Relaxed crystal structures

SeO2 (Ama2), relaxed in r2SCAN+D4:
{"group": "Ama2", "cell": {"a": 5.086, "b": 7.959, "c": 4.193}, "sites": [["Se", "4b", 0.25, 0.1221, 0.175], ["O", "4a", 0, 0, -0.0235], ["O", "4b", 0.25, 0.279, 0.9279]]}

SeO2 (Pna21), relaxed in r2SCAN+rVV10:
{"group": "Pna2_1", "cell": {"a": 8.12, "b": 4.963, "c": 4.29}, "sites": [["Se", "4a", 0.0955, 0.1824, 0.172], ["O", "4a", 0.278, 0.0552, 0.1962], ["O", "4a", 0.0353, 0.1083, 0.7751]]}
